Relaxed structures: P4mm PbTiO3(210) on Fd-3m Si(100)

2 cells of PbTiO3(210) on 5 of Si(100), with [1-20] along [01-3]; the film is strained by +3.9% and −1.4% in the plane and −0.5% along its normal. The learned potential PET-MAD placed the film on the substrate, for up to three pairs of terminations. DFT then relaxed up to 6 Å on each side of the interface, with the rest of the substrate held and the rest of the film rigid, and the same atoms of each slab alone.

The interface (10 H, 66 O, 22 Pb, 85 Si and 22 Ti atoms), relaxed in r2SCAN+rVV10:
205
Lattice="3.8403 7.6806 0 -7.6806 3.8403 0 0 0 56" pbc="T T F"
H -1.917 1.659 6.528
H -5.758 5.5 6.528
H -1.917 5.5 6.528
H 1.923 5.5 6.528
H -1.917 9.34 6.528
H -5.766 3.691 7.678
H -1.926 3.691 7.678
H -5.766 7.531 7.678
H -1.926 7.531 7.678
H 1.915 7.531 7.678
Si -1.92 2.223 7.901
Si -5.761 6.063 7.901
Si -1.92 6.063 7.901
Si 1.92 6.063 7.901
Si -1.92 9.904 7.901
Si -0.001 1.895 9.193
Si -3.842 5.736 9.193
Si -0.001 5.736 9.193
Si -3.842 9.576 9.193
Si -0.001 9.576 9.193
Si -3.84 3.818 10.549
Si 0 3.818 10.549
Si -3.84 7.658 10.549
Si 0 7.658 10.549
Si -3.84 11.498 10.549
Si -5.761 3.842 11.905
Si -1.921 3.842 11.905
Si 1.92 3.842 11.905
Si -1.921 7.683 11.905
Si 1.92 7.683 11.905
Si -1.92 1.92 13.26
Si -5.76 5.76 13.26
Si -1.92 5.76 13.26
Si 1.92 5.76 13.26
Si -1.92 9.601 13.26
Si -3.84 1.92 14.617
Si 0 1.92 14.617
Si -3.84 5.76 14.617
Si 0 5.76 14.617
Si -3.84 9.601 14.617
Si 0 0 15.975
Si -3.84 3.84 15.975
Si 0 3.84 15.975
Si -3.84 7.681 15.975
Si 0 7.681 15.975
Si -5.76 3.84 17.333
Si -1.92 3.84 17.333
Si 1.92 3.84 17.333
Si -1.92 7.681 17.333
Si 1.92 7.681 17.333
Si -1.92 1.92 18.691
Si -5.76 5.76 18.691
Si -1.92 5.76 18.691
Si 1.92 5.76 18.691
Si -1.92 9.601 18.691
Si -3.84 1.92 20.048
Si 0 1.92 20.048
Si -3.84 5.76 20.048
Si 0 5.76 20.048
Si -3.84 9.601 20.048
Si 0 0 21.406
Si -3.84 3.84 21.406
Si 0 3.84 21.406
Si -3.84 7.681 21.406
Si 0 7.681 21.406
Si -5.76 3.84 22.764
Si -1.92 3.84 22.764
Si 1.92 3.84 22.764
Si -1.92 7.681 22.764
Si 1.92 7.681 22.764
Si -1.92 1.92 24.122
Si -5.76 5.76 24.122
Si -1.92 5.76 24.122
Si 1.92 5.76 24.122
Si -1.92 9.601 24.122
Si 0.022 1.933 25.541
Si 0.003 5.688 25.475
Si -3.854 5.781 25.465
Si -0.005 9.537 25.454
Si -3.838 9.696 25.469
Si -3.9 3.798 26.738
Si 0.053 7.587 26.801
Si -3.824 7.773 26.758
Si 0.015 3.845 26.958
Si -7.65 3.876 26.951
Si -2.061 3.777 28.142
Si -1.897 7.678 28.095
Si -5.64 7.818 28.241
Si -5.682 3.728 28.296
Si 1.903 7.734 28.258
Si -5.029 5.777 29.257
Si -2.626 5.769 29.292
Si -2.592 1.94 29.539
Si -1.145 9.407 29.52
Si 1.862 5.891 29.716
O -5.575 5.881 30.819
O 2.857 6.115 31.043
O -1.538 8.81 31.037
O -0.84 3.883 31.231
Ti -2.667 4.114 31.299
Pb -0.321 6.236 31.325
Ti 0.461 2.546 31.49
O -0.32 1.053 32.011
O -4.104 3.175 32.03
Pb -3.55 7.781 31.965
O -2.854 5.291 32.811
Ti 3.143 7.001 32.773
O 0.818 8.313 32.87
Ti -0.701 9.164 32.861
O 1.023 3.264 32.99
O -2.964 10.127 33.029
O -1.854 7.716 33.65
Pb -5.115 4.591 33.697
O 2.047 5.743 33.722
Pb -1.421 2.532 33.977
O -0.684 0.403 34.589
O -4.47 2.336 34.6
Ti 1.654 4.103 34.609
O -0.637 5.202 34.623
Ti -2.187 5.994 34.568
O -4.452 7.131 34.588
O -3.329 4.613 35.432
Pb 0.989 7.216 35.388
O 0.476 2.717 35.497
Pb -2.858 9.191 35.471
Ti 0.093 1.007 36.324
O -2.18 2.102 36.326
Ti -3.747 2.927 36.324
O -6.021 4.022 36.326
O 1.662 4.998 36.327
O -2.178 6.919 36.327
Pb -0.526 4.209 37.189
Pb -4.367 6.129 37.189
O 2.811 7.31 37.19
O -1.03 9.23 37.19
O 0.126 1.926 38.061
O -3.714 3.846 38.061
Ti 2.397 5.615 38.058
O 0.124 6.71 38.06
Ti -1.443 7.535 38.058
O -3.717 8.63 38.06
Pb -2.062 1.136 38.923
Pb -5.903 3.057 38.923
O 1.275 4.238 38.924
O -2.566 6.158 38.924
Ti 0.861 2.543 39.792
O -1.412 3.638 39.794
Ti -2.979 4.463 39.792
O -5.253 5.558 39.794
O 2.43 6.535 39.795
O -1.41 8.455 39.795
O -0.261 1.165 40.658
O -4.102 3.086 40.658
Pb 0.242 5.745 40.657
Pb -3.598 7.665 40.657
O 0.894 3.462 41.529
O -2.946 5.383 41.529
Ti 3.165 7.151 41.526
O 0.892 8.246 41.528
Ti -0.675 9.071 41.526
O -2.949 10.166 41.528
Pb -1.294 2.672 42.391
Pb -5.135 4.593 42.391
O 2.043 5.774 42.392
O -1.798 7.694 42.392
O -0.642 0.39 43.263
O -4.482 2.31 43.263
Ti 1.629 4.079 43.26
O -0.644 5.174 43.262
Ti -2.211 5.999 43.26
O -4.485 7.094 43.262
O 0.507 2.702 44.126
O -3.334 4.622 44.126
Pb 1.01 7.281 44.125
Pb -2.83 9.201 44.125
O -2.166 2.125 44.936
O -6.006 4.045 44.936
Ti 0.098 0.957 44.979
Ti -3.742 2.877 44.979
O 1.635 4.971 45.021
O -2.205 6.891 45.021
Pb -0.548 4.223 45.72
Pb -4.388 6.144 45.72
O 2.826 7.293 45.787
O -1.014 9.213 45.787
O 0.155 1.923 46.682
O -3.686 3.843 46.682
Ti 2.429 5.756 46.798
Ti -1.412 7.676 46.798
O 0.117 6.689 46.852
O -3.724 8.609 46.852
O 1.36 4.354 47.851
O -2.48 6.274 47.851
Pb -1.82 1.174 48.204
Ti 0.924 2.52 48.248
Pb -5.66 3.094 48.204
Ti -2.917 4.44 48.248
O -1.191 3.893 48.352
O -5.031 5.814 48.352
O 2.449 6.614 48.417
O -1.391 8.534 48.417
Pb 0.085 5.83 49.003
Pb -3.755 7.75 49.003
O 0.016 1.592 49.434
O -3.824 3.513 49.434

The strained slab of P4mm PbTiO3(210) alone (66 O, 22 Pb and 22 Ti atoms), relaxed in r2SCAN+rVV10:
110
Lattice="3.8403 7.6806 0 -7.6806 3.8403 0 0 0 32" pbc="T T F"
O -1.799 4.388 6.573
O -5.028 5.52 6.836
O 2.386 6.27 7.237
Ti 1.043 2.274 7.33
Ti -3.327 4.539 7.329
O -1.187 8.098 7.301
Pb 0.108 6.004 7.8
O -0.09 1.073 7.88
Pb -3.396 7.97 7.915
O -3.947 2.99 8.043
O 1.091 3.42 8.667
Ti 3.044 7.021 8.674
O -2.968 5.489 8.849
Ti -0.557 8.974 8.752
O 1.025 8.147 8.935
O -3.002 10.054 8.877
Pb -1.317 2.534 9.813
O 2.026 5.763 9.799
O -1.776 7.713 9.795
Pb -5.214 4.401 9.895
O -0.645 5.168 10.512
O -0.609 0.445 10.601
O -4.459 2.324 10.605
Ti 1.668 4.104 10.594
Ti -2.192 6.013 10.58
O -4.456 7.147 10.592
O 0.511 2.709 11.399
O -3.348 4.619 11.429
Pb 1.044 7.251 11.436
Pb -2.821 9.159 11.417
Ti 0.114 0.995 12.316
O -2.16 2.09 12.318
Ti -3.727 2.915 12.316
O -6 4.01 12.318
O 1.683 4.987 12.319
O -2.158 6.907 12.319
Pb -0.506 4.197 13.181
Pb -4.346 6.117 13.181
O 2.831 7.298 13.182
O -1.009 9.218 13.182
Ti 2.418 5.603 14.05
Ti -1.423 7.524 14.05
O 0.147 1.915 14.053
O -3.694 3.835 14.053
O 0.144 6.698 14.052
O -3.696 8.618 14.052
Pb -2.042 1.125 14.915
Pb -5.882 3.045 14.915
O 1.295 4.226 14.916
O -2.545 6.146 14.916
Ti 0.882 2.531 15.784
O -1.392 3.626 15.786
Ti -2.959 4.451 15.784
O -5.232 5.546 15.786
O 2.451 6.523 15.787
O -1.389 8.443 15.787
O -0.241 1.154 16.65
O -4.081 3.074 16.65
Pb 0.263 5.733 16.649
Pb -3.578 7.653 16.649
O 0.915 3.451 17.52
O -2.926 5.371 17.52
Ti 3.186 7.14 17.517
O 0.912 8.234 17.52
Ti -0.654 9.06 17.517
O -2.928 10.155 17.52
Pb -1.274 2.661 18.383
Pb -5.114 4.581 18.383
O 2.063 5.762 18.384
O -1.777 7.682 18.384
O -0.622 0.378 19.254
O -4.462 2.299 19.254
Ti 1.65 4.067 19.251
O -0.624 5.162 19.253
Ti -2.191 5.987 19.251
O -4.464 7.082 19.253
O 0.527 2.69 20.118
O -3.313 4.61 20.118
Pb 1.031 7.269 20.117
Pb -2.81 9.189 20.117
O -2.146 2.113 20.928
O -5.986 4.033 20.928
Ti 0.119 0.945 20.971
Ti -3.721 2.865 20.971
O 1.656 4.959 21.013
O -2.185 6.879 21.013
Pb -0.527 4.212 21.712
Pb -4.367 6.132 21.712
O 2.847 7.281 21.779
O -0.993 9.202 21.779
O 0.175 1.911 22.673
O -3.665 3.831 22.673
Ti 2.449 5.744 22.79
O 0.137 6.677 22.844
Ti -1.391 7.664 22.79
O -3.703 8.597 22.844
O 1.381 4.342 23.843
O -2.459 6.262 23.843
Pb -1.799 1.162 24.195
Ti 0.944 2.508 24.239
Pb -5.64 3.083 24.195
Ti -2.896 4.428 24.239
O -1.17 3.882 24.343
O -5.01 5.802 24.343
O 2.47 6.603 24.408
O -1.371 8.523 24.408
Pb 0.106 5.818 24.995
Pb -3.735 7.738 24.995
O 0.037 1.581 25.425
O -3.804 3.501 25.425

The interface (10 H, 66 O, 22 Pb, 85 Si and 22 Ti atoms), relaxed in r2SCAN+rVV10:
205
Lattice="3.8403 7.6806 0 -7.6806 3.8403 0 0 0 57.6" pbc="T T F"
H -1.917 1.659 7.133
H -5.758 5.5 7.133
H -1.917 5.5 7.133
H 1.923 5.5 7.133
H -1.917 9.34 7.133
H -5.766 3.691 8.283
H -1.926 3.691 8.283
H -5.766 7.531 8.283
H -1.926 7.531 8.283
H 1.915 7.531 8.283
Si -1.92 2.223 8.507
Si -5.761 6.063 8.507
Si -1.92 6.063 8.507
Si 1.92 6.063 8.507
Si -1.92 9.904 8.507
Si -0.001 1.895 9.798
Si -3.842 5.736 9.798
Si -0.001 5.736 9.798
Si -3.842 9.576 9.798
Si -0.001 9.576 9.798
Si -3.84 3.818 11.155
Si 0 3.818 11.155
Si -3.84 7.658 11.155
Si 0 7.658 11.155
Si -3.84 11.498 11.155
Si -5.761 3.842 12.511
Si -1.921 3.842 12.511
Si 1.92 3.842 12.511
Si -1.921 7.683 12.511
Si 1.92 7.683 12.511
Si -1.92 1.92 13.865
Si -5.76 5.76 13.865
Si -1.92 5.76 13.865
Si 1.92 5.76 13.865
Si -1.92 9.601 13.865
Si -3.84 1.92 15.223
Si 0 1.92 15.223
Si -3.84 5.76 15.223
Si 0 5.76 15.223
Si -3.84 9.601 15.223
Si 0 0 16.581
Si -3.84 3.84 16.581
Si 0 3.84 16.581
Si -3.84 7.681 16.581
Si 0 7.681 16.581
Si -5.76 3.84 17.939
Si -1.92 3.84 17.939
Si 1.92 3.84 17.939
Si -1.92 7.681 17.939
Si 1.92 7.681 17.939
Si -1.92 1.92 19.296
Si -5.76 5.76 19.296
Si -1.92 5.76 19.296
Si 1.92 5.76 19.296
Si -1.92 9.601 19.296
Si -3.84 1.92 20.654
Si 0 1.92 20.654
Si -3.84 5.76 20.654
Si 0 5.76 20.654
Si -3.84 9.601 20.654
Si 0 0 22.012
Si -3.84 3.84 22.012
Si 0 3.84 22.012
Si -3.84 7.681 22.012
Si 0 7.681 22.012
Si -5.76 3.84 23.37
Si -1.92 3.84 23.37
Si 1.92 3.84 23.37
Si -1.92 7.681 23.37
Si 1.92 7.681 23.37
Si -1.92 1.92 24.727
Si -5.76 5.76 24.727
Si -1.92 5.76 24.727
Si 1.92 5.76 24.727
Si -1.92 9.601 24.727
Si -3.831 1.938 26.112
Si -0.004 1.986 26.066
Si -3.829 5.681 26.103
Si -0.01 5.817 26.101
Si -3.843 9.559 26.053
Si -7.665 3.849 27.297
Si -3.848 7.614 27.401
Si -0.056 3.914 27.462
Si 0.024 7.731 27.503
Si -3.806 3.798 27.573
Si 1.89 3.808 28.752
Si -5.851 3.889 28.759
Si -1.944 7.691 28.797
Si 2.043 7.717 28.77
Si -1.86 3.775 29.006
Si 2.592 5.759 29.962
Si -2.588 9.655 29.988
Si -6.316 5.75 30.102
Si -1.065 1.788 30.216
Si -2.224 5.81 30.178
O -1.87 9.713 31.449
Pb 0.181 5.756 31.594
Pb -4.317 6.968 31.664
O -1.484 1.392 31.756
O 0.031 8.051 32.787
O 0.073 3.932 32.896
Ti 2.223 7.604 33.076
Ti -1.42 9.027 33.082
O -3.87 10.756 33.088
O -3.765 5.375 33.15
Pb -2.028 3.251 33.586
Pb -6.026 4.789 33.808
O -2.659 7.9 33.783
O 1.331 6.074 33.852
O -5.1 2.6 34.468
O -1.612 0.907 34.606
Ti 0.826 4.343 34.609
Ti -3.104 6.195 34.681
O -5.298 7.344 34.68
O -1.496 5.444 34.763
Pb -3.787 9.405 35.431
O -0.347 3.03 35.462
O -4.215 4.902 35.637
Pb 0.104 7.449 35.559
O -6.933 4.343 36.219
Ti -0.798 1.353 36.362
O -2.971 2.436 36.441
Ti -4.548 3.179 36.388
O 0.833 5.305 36.377
O -3.048 7.23 36.41
Pb -1.381 4.502 37.225
Pb -5.22 6.407 37.248
O 1.962 7.603 37.19
O -1.867 9.524 37.187
O -0.718 2.218 38.099
O -4.558 4.138 38.099
Ti 1.553 5.907 38.096
O -0.72 7.002 38.099
Ti -2.287 7.827 38.096
O -4.56 8.922 38.099
O 0.431 4.53 38.962
O -3.409 6.45 38.962
Pb 0.934 9.109 38.962
Pb -2.906 11.029 38.962
Ti 0.017 2.835 39.83
O -2.256 3.93 39.832
Ti -3.823 4.755 39.83
O -6.096 5.85 39.832
O 1.586 6.827 39.833
O -2.254 8.747 39.833
O -1.105 1.458 40.697
O -4.946 3.378 40.697
Pb -0.602 6.037 40.695
Pb -4.442 7.957 40.695
O 0.05 3.754 41.567
O -3.79 5.674 41.567
Ti 2.321 7.443 41.564
O 0.048 8.538 41.566
Ti -1.519 9.363 41.564
O -3.792 10.458 41.566
Pb -2.138 2.964 42.429
Pb -5.978 4.885 42.429
O 1.199 6.066 42.43
O -2.641 7.986 42.43
Ti 0.785 4.371 43.298
O -1.488 5.466 43.3
Ti -3.055 6.291 43.298
O -5.328 7.386 43.3
O 2.354 8.363 43.301
O -1.486 10.283 43.301
O -0.337 2.994 44.164
O -4.178 4.914 44.164
Pb 0.166 7.573 44.163
Pb -3.674 9.493 44.163
Ti -0.751 1.299 45.032
O -3.024 2.393 45.034
Ti -4.591 3.219 45.032
O -6.864 4.314 45.034
O 0.818 5.29 45.035
O -3.022 7.211 45.035
Pb -1.372 4.479 45.925
Pb -5.212 6.399 45.925
O 1.933 7.618 45.931
O -1.908 9.538 45.931
O -0.74 2.206 46.741
O -4.58 4.127 46.741
Ti 1.529 5.872 46.758
O -0.736 7.031 46.795
Ti -2.312 7.792 46.758
O -4.576 8.951 46.795
Pb -2.858 1.548 47.53
Pb -6.699 3.468 47.53
O 0.392 4.555 47.55
O -3.448 6.475 47.55
O -2.14 4.027 48.435
O -5.98 5.947 48.435
Ti 0.083 2.89 48.625
Ti -3.758 4.81 48.625
O 1.59 6.741 48.602
O -2.25 8.661 48.602
O -0.985 1.417 49.342
O -4.825 3.337 49.342
Pb -0.793 5.778 49.434
Pb -4.633 7.698 49.434
Ti 2.347 7.545 50.018
Ti -1.494 9.465 50.018
O 0.319 3.881 50.078
O -3.521 5.802 50.078
O -0.076 8.538 50.444
O -3.916 10.458 50.444

The strained slab of P4mm PbTiO3(210) alone (66 O, 22 Pb and 22 Ti atoms), relaxed in r2SCAN+rVV10:
110
Lattice="3.8403 7.6806 0 -7.6806 3.8403 0 0 0 32" pbc="T T F"
O -5.179 2.742 6.702
O -1.227 1.152 6.867
Pb -0.779 5.911 7.176
Pb -4.616 8.155 7.155
O -0.006 3.711 7.808
O -3.795 5.54 7.771
O 0.137 8.154 7.828
O -3.971 10.262 7.847
Pb -5.92 4.519 7.883
Ti 2.235 7.502 7.949
Ti -1.335 9.207 7.958
Pb -2.007 2.799 8.224
O 1.181 5.861 8.34
O -2.656 7.889 8.28
O -1.462 5.579 9.342
Ti -3.205 6.173 9.344
O -5.217 7.425 9.315
Ti 0.772 4.247 9.416
O -1.429 10.261 9.482
O 2.333 8.337 9.579
O -0.3 2.979 10.373
O -4.11 4.916 10.418
Pb -3.688 9.502 10.443
Pb 0.078 7.507 10.511
O 0.856 5.335 11.142
Ti -0.709 1.302 11.244
Ti -4.553 3.237 11.227
O -2.995 7.295 11.178
O -3.005 2.424 11.27
O -6.851 4.309 11.251
Pb -1.366 4.452 12.032
Pb -5.154 6.395 12.053
O 1.972 7.615 12.114
O -1.85 9.545 12.096
O -0.714 2.232 12.943
O -4.554 4.152 12.943
Ti 1.557 5.92 12.94
O -0.716 7.015 12.942
Ti -2.283 7.84 12.94
O -4.557 8.935 12.942
O 0.435 4.543 13.806
O -3.406 6.463 13.806
Pb 0.938 9.122 13.805
Pb -2.902 11.042 13.805
Ti 0.021 2.848 14.674
O -2.252 3.943 14.676
Ti -3.819 4.768 14.674
O -6.093 5.863 14.676
O 1.59 6.84 14.677
O -2.25 8.76 14.677
O -1.101 1.471 15.54
O -4.942 3.391 15.54
Pb -0.598 6.05 15.539
Pb -4.438 7.97 15.539
O 0.054 3.768 16.411
O -3.786 5.688 16.411
Ti 2.325 7.457 16.408
O 0.052 8.551 16.41
Ti -1.515 9.377 16.408
O -3.789 10.472 16.41
Pb -2.134 2.978 17.273
Pb -5.974 4.898 17.273
O 1.203 6.079 17.274
O -2.638 7.999 17.274
Ti 0.789 4.384 18.142
O -1.484 5.479 18.144
Ti -3.051 6.304 18.142
O -5.325 7.399 18.144
O 2.358 8.376 18.145
O -1.482 10.296 18.145
O -0.333 3.007 19.008
O -4.174 4.927 19.008
Pb 0.17 7.586 19.007
Pb -3.67 9.506 19.007
Ti -0.747 1.312 19.876
O -3.02 2.407 19.878
Ti -4.587 3.232 19.876
O -6.861 4.327 19.878
O 0.822 5.304 19.879
O -3.018 7.224 19.879
Pb -1.368 4.492 20.768
Pb -5.208 6.413 20.768
O 1.936 7.631 20.774
O -1.904 9.551 20.774
O -0.736 2.22 21.584
O -4.576 4.14 21.584
Ti 1.533 5.885 21.602
O -0.732 7.045 21.639
Ti -2.308 7.805 21.602
O -4.572 8.965 21.639
Pb -2.855 1.561 22.374
Pb -6.695 3.481 22.374
O 0.396 4.569 22.394
O -3.444 6.489 22.394
O -2.136 4.041 23.279
O -5.976 5.961 23.279
O 1.594 6.754 23.446
O -2.247 8.674 23.446
Ti 0.087 2.903 23.469
Ti -3.754 4.823 23.469
O -0.981 1.431 24.186
O -4.821 3.351 24.186
Pb -0.789 5.791 24.277
Pb -4.63 7.711 24.277
O 0.323 3.895 24.922
O -3.517 5.815 24.922
Ti 2.35 7.559 24.862
Ti -1.49 9.479 24.862
O -0.072 8.551 25.288
O -3.912 10.471 25.288
